Relaxed point defects in AlSb (F-43m)

Each is one defect in a periodic cell, named by the atoms that it adds and removes. Nearby atoms may have rearranged, and its site needn't be the most stable one. Unless it was free, the lattice is the bulk crystal's, which may come from another functional.

Zr in place of one Al atom (Al26Sb27Zr, charge +1), loosely relaxed in r2SCAN+rVV10:
54
Lattice="9.2376 0 -9.2376 0 9.2376 -9.2376 9.2376 9.2376 0" pbc="T T T"
Sb 10.781 10.812 -16.94
Sb 13.833 13.837 -16.923
Sb 16.799 16.821 -16.788
Sb 13.851 10.8 -13.861
Sb 10.791 13.837 -13.88
Sb 13.853 16.935 -13.852
Sb 10.781 7.713 -13.848
Sb 7.705 10.791 -13.838
Sb 16.922 13.84 -13.835
Al 6.17 6.173 -12.304
Al 9.24 9.241 -12.307
Al 15.377 9.244 -12.335
Al 12.311 12.314 -12.309
Sb 10.928 16.82 -10.908
Sb 10.784 4.643 -10.778
Sb 7.704 7.712 -10.768
Sb 13.854 7.714 -10.776
Sb 4.64 10.79 -10.772
Sb 10.776 10.785 -10.773
Sb 16.904 10.856 -10.802
Sb 13.877 13.84 -10.789
Sb 7.71 13.865 -10.768
Zr 9.207 18.307 -9.267
Al 6.14 3.108 -9.196
Al 3.14 6.113 -9.204
Al 9.238 6.168 -9.236
Al 6.168 9.243 -9.232
Al 12.31 9.242 -9.238
Al 9.238 12.312 -9.236
Sb 7.698 4.642 -7.69
Sb 4.629 7.711 -7.692
Sb 10.773 7.711 -7.703
Sb 7.703 10.785 -7.696
Sb 13.837 10.788 -7.699
Sb 10.768 13.861 -7.702
Al 3.078 3.098 -6.157
Al 9.213 3.094 -6.152
Al 12.307 6.171 -6.168
Al 9.237 9.24 -6.165
Al 6.165 12.314 -6.164
Al 6.113 0.059 -6.108
Al 0.028 6.115 -6.097
Al 6.157 6.169 -6.146
Al 3.091 9.239 -6.148
Sb 4.619 4.631 -4.616
Sb 7.701 7.713 -4.618
Sb 10.771 10.79 -4.635
Al 3.124 0.063 -3.121
Al 0.035 3.108 -3.093
Al 6.163 3.101 -3.077
Al 9.222 6.116 -3.133
Al 3.088 6.171 -3.082
Al 3.09 3.096 -0.031
Al 6.105 6.116 -0.022

Zr in place of one Al atom (Al26Sb27Zr, charge -1, atomic moments summing to 1.1 μB), loosely relaxed in r2SCAN+rVV10:
54
Lattice="9.2376 0 -9.2376 0 9.2376 -9.2376 9.2376 9.2376 0" pbc="T T T"
Sb 13.861 13.869 -16.934
Sb 16.881 16.846 -16.885
Sb 10.872 10.897 -16.84
Al 12.33 9.259 -15.383
Al 9.25 12.348 -15.372
Al 15.395 12.321 -15.394
Al 12.325 15.4 -15.387
Al 15.401 18.443 -15.401
Sb 10.78 7.694 -13.873
Sb 7.698 10.775 -13.875
Sb 13.857 10.785 -13.854
Sb 16.933 13.87 -13.861
Sb 13.857 16.954 -13.854
Sb 10.782 13.869 -13.849
Al 12.319 6.166 -12.319
Al 9.239 9.234 -12.335
Al 15.386 9.259 -12.327
Al 6.156 12.29 -12.319
Al 12.32 12.321 -12.315
Al 18.463 12.345 -12.338
Al 9.242 15.369 -12.319
Al 15.391 15.4 -12.321
Al 12.309 18.443 -12.31
Sb 16.849 10.89 -10.862
Sb 10.781 4.628 -10.782
Sb 7.695 7.708 -10.78
Sb 13.872 7.697 -10.78
Sb 4.6 10.775 -10.777
Sb 10.783 10.764 -10.782
Sb 7.694 13.834 -10.782
Sb 13.852 13.871 -10.775
Sb 10.826 16.847 -10.828
Zr 9.24 0.027 -9.232
Al 6.138 3.107 -9.247
Al 12.338 3.109 -9.227
Al 9.238 6.162 -9.236
Al 6.14 9.234 -9.237
Al 12.334 9.234 -9.236
Al 9.238 12.3 -9.237
Al 6.156 15.369 -9.235
Al 12.315 15.371 -9.24
Sb 7.694 4.628 -7.692
Sb 4.603 7.695 -7.694
Sb 10.781 7.705 -7.692
Sb 7.692 10.764 -7.692
Sb 13.875 10.776 -7.696
Sb 10.781 13.835 -7.693
Al 6.156 6.165 -6.155
Al 12.321 12.293 -6.154
Al 9.232 15.37 -6.159
Al 9.239 9.235 -6.14
Sb 4.62 4.609 -4.616
Sb 7.696 7.696 -4.603
Sb 10.778 10.777 -4.599

Zr in place of one Al atom (Al26Sb27Zr, charge -3), loosely relaxed in r2SCAN+rVV10:
54
Lattice="9.2376 0 -9.2376 0 9.2376 -9.2376 9.2376 9.2376 0" pbc="T T T"
Al 15.325 15.407 -18.388
Sb 10.624 10.818 -17.078
Sb 16.856 17.16 -17.094
Sb 13.863 13.797 -16.863
Al 18.343 15.546 -15.569
Al 12.221 9.396 -15.486
Al 15.327 12.199 -15.292
Al 12.325 15.353 -15.348
Al 15.336 18.418 -15.319
Sb 10.707 7.753 -13.96
Sb 16.963 13.905 -13.975
Sb 7.68 10.827 -13.877
Sb 13.909 10.518 -13.804
Sb 10.903 13.757 -13.776
Sb 13.874 16.837 -13.743
Al 12.264 6.245 -12.381
Al 9.353 15.369 -12.354
Al 9.218 9.261 -12.337
Al 12.506 12.214 -12.291
Al 12.315 18.411 -12.261
Al 15.393 15.213 -12.228
Sb 16.313 11.275 -11.613
Sb 10.786 4.663 -10.813
Sb 7.683 7.683 -10.802
Sb 13.801 7.683 -10.753
Sb 4.618 10.806 -10.777
Sb 10.771 10.786 -10.774
Sb 7.679 13.938 -10.777
Sb 10.671 17.004 -10.705
Sb 14.017 13.637 -10.552
Zr 17.933 9.847 -9.839
Al 12.31 15.35 -9.357
Al 9.209 12.338 -9.251
Al 12.296 3.111 -9.22
Al 9.21 6.145 -9.236
Al 6.139 9.215 -9.238
Al 12.299 9.245 -9.201
Al 6.669 2.477 -8.898
Sb 7.671 4.644 -7.665
Sb 4.513 7.725 -7.739
Sb 10.779 7.658 -7.685
Sb 7.68 10.775 -7.702
Sb 10.726 13.92 -7.723
Sb 13.789 10.759 -7.585
Al 9.291 3.151 -6.154
Al 6.075 6.186 -6.207
Al 9.231 9.223 -6.165
Al 12.252 12.36 -6.166
Sb 7.751 7.577 -4.691
Sb 4.572 4.652 -4.624
Sb 10.827 10.734 -4.632
Al 0.077 3.123 -3.19
Al 6.154 3.128 -3.079
Al 6.999 8.476 -2.307

Zr in place of one Al atom (Al26Sb27Zr, charge -2, atomic moments summing to 0.5 μB), relaxed in r2SCAN+rVV10:
54
Lattice="9.2376 0 -9.2376 0 9.2376 -9.2376 9.2376 9.2376 0" pbc="T T T"
Al 15.306 15.35 -18.391
Sb 10.685 10.742 -17.025
Sb 16.886 16.994 -17.027
Sb 13.844 13.759 -16.865
Al 18.401 15.462 -15.473
Al 12.296 9.375 -15.417
Al 12.327 15.355 -15.379
Al 15.397 18.442 -15.381
Al 15.31 12.188 -15.278
Sb 10.749 7.735 -13.932
Sb 7.694 10.802 -13.865
Sb 10.859 13.752 -13.855
Sb 16.947 13.859 -13.923
Sb 13.865 16.916 -13.83
Sb 13.98 10.491 -13.74
Al 12.283 6.199 -12.362
Al 12.45 12.185 -12.392
Al 9.338 15.349 -12.394
Al 9.247 3.1 -12.324
Al 9.24 9.244 -12.328
Al 15.4 15.327 -12.309
Al 12.313 18.438 -12.297
Sb 16.336 11.129 -11.375
Sb 10.782 4.643 -10.788
Sb 7.684 7.697 -10.792
Sb 4.611 10.799 -10.783
Sb 10.788 10.795 -10.791
Sb 7.696 13.93 -10.782
Sb 10.686 16.985 -10.784
Sb 13.815 7.652 -10.746
Sb 13.81 13.847 -10.748
Zr 18.039 9.617 -9.675
Al 9.219 12.334 -9.257
Al 12.255 15.446 -9.302
Al 6.167 3.089 -9.203
Al 12.28 3.074 -9.214
Al 9.239 6.177 -9.235
Al 6.146 9.24 -9.235
Al 12.327 9.253 -9.231
Sb 7.695 4.649 -7.681
Sb 4.547 7.733 -7.72
Sb 10.798 7.701 -7.683
Sb 7.682 10.795 -7.691
Sb 13.857 10.79 -7.661
Sb 10.749 13.901 -7.721
Al 9.267 3.078 -6.191
Al 6.112 6.194 -6.189
Al 9.246 9.252 -6.157
Al 12.286 12.341 -6.174
Sb 7.753 7.628 -4.676
Sb 4.603 4.637 -4.63
Sb 10.797 10.783 -4.605
Al 6.167 3.113 -3.071
Al 7.075 8.331 -2.2

Zr in place of one Al atom (Al26Sb27Zr, atomic moments summing to 0.6 μB), loosely relaxed in r2SCAN+rVV10:
54
Lattice="9.2376 0 -9.2376 0 9.2376 -9.2376 9.2376 9.2376 0" pbc="T T T"
Sb 10.814 10.863 -16.905
Sb 13.837 13.835 -16.921
Sb 16.791 16.817 -16.81
Al 9.24 6.131 -15.354
Al 12.327 9.265 -15.388
Sb 10.777 7.717 -13.863
Sb 10.789 13.839 -13.868
Sb 13.858 16.945 -13.852
Sb 7.703 10.794 -13.847
Sb 13.867 10.788 -13.846
Sb 16.933 13.846 -13.836
Al 9.255 3.105 -12.318
Al 6.165 6.168 -12.308
Al 12.323 6.185 -12.319
Al 9.241 9.248 -12.314
Al 15.405 9.261 -12.305
Al 12.321 12.315 -12.309
Al 9.248 15.364 -12.348
Sb 10.922 16.824 -10.89
Sb 10.787 4.649 -10.78
Sb 7.701 7.715 -10.773
Sb 13.864 7.713 -10.771
Sb 4.631 10.795 -10.772
Sb 10.781 10.785 -10.767
Sb 16.915 10.868 -10.792
Sb 13.881 13.84 -10.781
Sb 7.707 13.869 -10.767
Al 6.156 3.106 -9.218
Al 12.325 3.104 -9.248
Al 3.137 6.122 -9.23
Al 15.344 6.115 -9.235
Al 9.241 6.173 -9.234
Al 6.162 9.248 -9.232
Al 12.322 9.243 -9.23
Al 9.242 12.322 -9.23
Zr 9.236 18.337 -9.229
Sb 7.697 4.648 -7.686
Sb 4.621 7.716 -7.691
Sb 10.78 7.711 -7.69
Sb 7.707 10.783 -7.69
Sb 13.851 10.797 -7.694
Sb 10.777 13.873 -7.698
Al 3.079 3.099 -6.155
Al 9.23 3.102 -6.151
Al 12.316 6.164 -6.156
Al 6.165 12.316 -6.154
Al 6.129 0.038 -6.124
Al 6.161 6.183 -6.146
Al 9.243 9.242 -6.147
Sb 4.622 4.637 -4.614
Sb 7.707 7.71 -4.601
Sb 10.779 10.796 -4.62
Al 3.113 0.038 -3.104
Al 6.166 3.098 -3.073

Zr in place of one Al atom (Al26Sb27Zr, charge +1), loosely relaxed in HSE06:
54
Lattice="9.2376 0 -9.2376 0 9.2376 -9.2376 9.2376 9.2376 0" pbc="T T T"
Sb 10.779 10.806 -16.941
Sb 13.837 13.839 -16.932
Sb 16.818 16.841 -16.809
Sb 13.851 10.789 -13.863
Sb 10.781 13.839 -13.877
Sb 13.854 16.932 -13.852
Sb 10.778 7.713 -13.846
Sb 7.706 10.788 -13.841
Sb 16.931 13.846 -13.84
Al 6.167 6.164 -12.304
Al 12.323 6.169 -12.318
Al 9.239 9.243 -12.304
Al 15.379 9.24 -12.333
Al 12.315 12.316 -12.314
Sb 10.905 16.84 -10.887
Sb 10.779 4.642 -10.776
Sb 7.701 7.704 -10.774
Sb 13.852 7.715 -10.773
Sb 4.637 10.79 -10.771
Sb 10.78 10.789 -10.776
Sb 16.91 10.843 -10.797
Sb 13.871 13.843 -10.778
Sb 7.707 13.862 -10.769
Zr 9.211 18.327 -9.262
Al 6.145 3.103 -9.199
Al 3.132 6.122 -9.203
Al 9.239 6.171 -9.236
Al 6.171 9.242 -9.237
Al 12.306 9.244 -9.236
Al 9.239 12.311 -9.235
Sb 7.701 4.641 -7.693
Sb 4.632 7.714 -7.694
Sb 10.778 7.705 -7.697
Sb 7.698 10.787 -7.696
Sb 13.84 10.788 -7.699
Sb 10.772 13.859 -7.701
Al 3.079 3.095 -6.155
Al 9.214 3.09 -6.156
Al 12.31 6.163 -6.166
Al 3.087 9.235 -6.15
Al 9.24 9.243 -6.168
Al 6.162 12.317 -6.16
Al 6.116 0.054 -6.112
Al 0.029 6.122 -6.107
Al 6.16 6.169 -6.149
Sb 4.621 4.631 -4.616
Sb 7.704 7.715 -4.62
Sb 10.772 10.788 -4.63
Al 3.122 0.056 -3.116
Al 0.031 3.104 -3.09
Al 6.163 3.096 -3.078
Al 9.22 6.12 -3.127
Al 3.085 3.093 -0.029
Al 6.111 6.121 -0.022

Zr in place of one Al atom (Al26Sb27Zr, atomic moments summing to 0.6 μB), loosely relaxed in HSE06:
54
Lattice="9.2376 0 -9.2376 0 9.2376 -9.2376 9.2376 9.2376 0" pbc="T T T"
Sb 10.806 10.85 -16.907
Sb 13.842 13.84 -16.931
Sb 16.815 16.834 -16.825
Al 9.239 6.136 -15.36
Al 12.322 9.262 -15.393
Al 15.398 12.319 -15.386
Al 12.318 15.397 -15.391
Sb 10.775 7.719 -13.861
Sb 7.706 10.794 -13.855
Sb 10.781 13.843 -13.863
Sb 13.858 16.948 -13.851
Sb 13.864 10.778 -13.847
Sb 16.942 13.849 -13.839
Al 9.249 3.104 -12.313
Al 6.164 6.163 -12.311
Al 12.32 6.184 -12.319
Al 9.238 9.248 -12.313
Al 15.405 9.259 -12.304
Al 12.325 12.318 -12.311
Al 9.247 15.367 -12.341
Sb 10.9 16.837 -10.879
Sb 10.787 4.646 -10.778
Sb 7.7 7.708 -10.774
Sb 13.862 7.714 -10.768
Sb 4.628 10.797 -10.77
Sb 10.783 10.786 -10.772
Sb 16.918 10.859 -10.794
Sb 13.877 13.846 -10.77
Sb 7.704 13.864 -10.767
Al 6.162 3.101 -9.224
Al 12.318 3.097 -9.24
Al 3.126 6.132 -9.231
Al 15.355 6.124 -9.233
Al 9.24 6.17 -9.233
Al 6.164 9.248 -9.234
Al 12.321 9.247 -9.228
Al 9.243 12.321 -9.23
Zr 9.236 18.354 -9.233
Sb 7.697 4.644 -7.686
Sb 4.623 7.715 -7.693
Sb 10.783 7.706 -7.69
Sb 7.702 10.787 -7.689
Sb 13.857 10.797 -7.694
Sb 10.781 13.869 -7.695
Al 3.079 3.092 -6.151
Al 9.237 3.1 -6.155
Al 9.245 9.245 -6.151
Al 6.135 0.03 -6.129
Al 6.165 6.184 -6.145
Sb 4.622 4.637 -4.615
Sb 7.712 7.715 -4.6
Sb 10.777 10.792 -4.611
Al 3.109 0.032 -3.096
Al 6.165 3.092 -3.077

Zr in place of one Al atom (Al26Sb27Zr, charge -1, atomic moments summing to 1.1 μB), relaxed in HSE06:
54
Lattice="9.2376 0 -9.2376 0 9.2376 -9.2376 9.2376 9.2376 0" pbc="T T T"
Al 12.327 12.336 -18.465
Sb 13.852 13.859 -16.941
Sb 16.886 16.859 -16.887
Sb 10.865 10.88 -16.847
Al 12.33 9.262 -15.382
Al 9.249 12.336 -15.383
Al 15.395 12.325 -15.393
Al 12.326 15.397 -15.387
Al 15.402 18.445 -15.403
Sb 10.776 7.695 -13.874
Sb 7.698 10.774 -13.871
Sb 13.858 10.789 -13.854
Sb 10.774 13.859 -13.858
Sb 16.941 13.861 -13.851
Sb 13.857 16.963 -13.855
Al 12.319 6.169 -12.319
Al 9.239 9.233 -12.33
Al 15.385 9.262 -12.327
Al 6.158 12.296 -12.317
Al 12.32 12.324 -12.315
Al 18.464 12.335 -12.327
Al 9.253 15.372 -12.318
Al 15.389 15.399 -12.322
Al 12.308 18.446 -12.309
Sb 16.856 10.874 -10.857
Sb 10.781 4.632 -10.781
Sb 7.695 7.703 -10.78
Sb 13.873 7.695 -10.777
Sb 4.605 10.774 -10.777
Sb 10.782 10.77 -10.781
Sb 7.695 13.844 -10.779
Sb 13.861 13.861 -10.768
Sb 10.823 16.86 -10.825
Al 12.315 15.374 -9.251
Zr 9.24 0.029 -9.233
Al 9.238 6.162 -9.235
Al 6.145 9.233 -9.236
Al 12.331 9.233 -9.237
Al 9.237 12.306 -9.237
Al 15.386 12.333 -9.247
Al 6.157 15.372 -9.223
Sb 7.693 4.631 -7.692
Sb 4.601 7.695 -7.698
Sb 10.783 7.702 -7.692
Sb 7.693 10.771 -7.693
Sb 13.869 10.775 -7.696
Sb 10.779 13.843 -7.695
Al 6.156 6.169 -6.155
Al 12.317 12.297 -6.156
Al 9.223 15.373 -6.159
Al 9.237 9.233 -6.144
Sb 4.619 4.613 -4.618
Sb 7.699 7.696 -4.6
Sb 10.776 10.775 -4.604

Zr in place of one Al atom (Al26Sb27Zr, charge -2, atomic moments summing to 0.6 μB), relaxed in HSE06:
54
Lattice="9.2376 0 -9.2376 0 9.2376 -9.2376 9.2376 9.2376 0" pbc="T T T"
Al 15.277 15.318 -18.429
Sb 10.733 10.705 -16.977
Sb 13.802 13.744 -16.903
Sb 16.764 16.886 -16.915
Al 9.189 6.227 -15.417
Al 12.38 9.412 -15.331
Al 15.289 12.214 -15.295
Sb 10.784 7.75 -13.9
Sb 7.681 10.789 -13.879
Sb 10.818 13.741 -13.913
Sb 16.905 13.889 -13.927
Sb 13.818 16.937 -13.888
Sb 14.068 10.549 -13.645
Al 9.214 3.172 -12.369
Al 12.417 12.21 -12.423
Al 9.291 15.317 -12.438
Al 12.307 6.2 -12.332
Al 9.234 9.247 -12.334
Al 15.369 15.391 -12.338
Sb 16.7 11.068 -11.003
Sb 10.795 16.882 -10.932
Sb 10.776 4.645 -10.798
Sb 7.672 7.711 -10.802
Sb 13.837 7.681 -10.752
Sb 4.597 10.792 -10.794
Sb 10.775 10.809 -10.807
Sb 7.68 13.91 -10.8
Sb 13.784 13.884 -10.804
Zr 18.202 9.249 -9.497
Al 6.099 3.172 -9.252
Al 3.059 6.221 -9.28
Al 9.216 6.169 -9.256
Al 12.304 9.247 -9.262
Al 9.208 12.338 -9.266
Al 12.244 3.043 -9.226
Al 6.141 9.249 -9.238
Sb 7.676 4.644 -7.697
Sb 10.764 7.713 -7.716
Sb 4.574 7.75 -7.689
Sb 7.667 10.813 -7.698
Sb 13.823 10.818 -7.715
Sb 10.735 13.92 -7.734
Al 9.246 3.042 -6.231
Al 12.288 6.112 -6.191
Al 6.141 6.198 -6.17
Al 9.219 9.249 -6.177
Al 15.341 9.258 -6.159
Al 12.275 12.364 -6.191
Sb 7.735 7.673 -4.653
Sb 4.603 4.639 -4.634
Sb 10.753 10.815 -4.641
Al 6.154 3.098 -3.086
Al 12.312 9.256 -3.124
Al 7.123 8.377 -2.137

Zr in place of one Al atom (Al26Sb27Zr, charge -3), relaxed in HSE06:
54
Lattice="9.2376 0 -9.2376 0 9.2376 -9.2376 9.2376 9.2376 0" pbc="T T T"
Al 15.334 15.407 -18.39
Sb 10.627 10.796 -17.082
Sb 16.862 17.141 -17.087
Sb 13.857 13.798 -16.878
Al 18.356 15.545 -15.558
Al 12.242 9.406 -15.48
Al 15.319 12.209 -15.293
Al 12.325 15.348 -15.347
Al 15.341 18.412 -15.337
Sb 10.723 7.761 -13.957
Sb 16.955 13.917 -13.979
Sb 7.681 10.812 -13.88
Sb 13.915 10.536 -13.796
Sb 10.882 13.758 -13.787
Sb 13.864 16.856 -13.75
Al 12.269 6.238 -12.376
Al 9.222 9.257 -12.33
Al 12.508 12.232 -12.304
Al 9.352 15.373 -12.34
Al 12.29 18.406 -12.258
Al 15.38 15.225 -12.235
Sb 16.356 11.277 -11.582
Sb 10.784 4.657 -10.814
Sb 7.679 7.68 -10.799
Sb 4.607 10.798 -10.782
Sb 10.784 10.792 -10.781
Sb 7.683 13.934 -10.774
Sb 13.806 7.675 -10.748
Sb 10.657 17.006 -10.689
Sb 14.016 13.645 -10.561
Zr 17.912 9.824 -9.814
Al 12.316 15.357 -9.368
Al 12.286 3.098 -9.217
Al 9.213 6.144 -9.235
Al 6.136 9.219 -9.238
Al 12.3 9.24 -9.205
Al 9.213 12.332 -9.25
Al 6.65 2.482 -8.883
Sb 7.677 4.639 -7.665
Sb 4.517 7.721 -7.736
Sb 10.782 7.661 -7.684
Sb 7.676 10.778 -7.695
Sb 10.732 13.927 -7.731
Sb 13.781 10.752 -7.583
Al 9.289 3.127 -6.168
Al 6.089 6.186 -6.205
Al 9.23 9.221 -6.163
Al 12.249 12.356 -6.17
Sb 7.756 7.578 -4.679
Sb 4.578 4.648 -4.628
Sb 10.817 10.745 -4.635
Al 0.075 3.15 -3.215
Al 6.157 3.119 -3.078
Al 6.983 8.493 -2.319
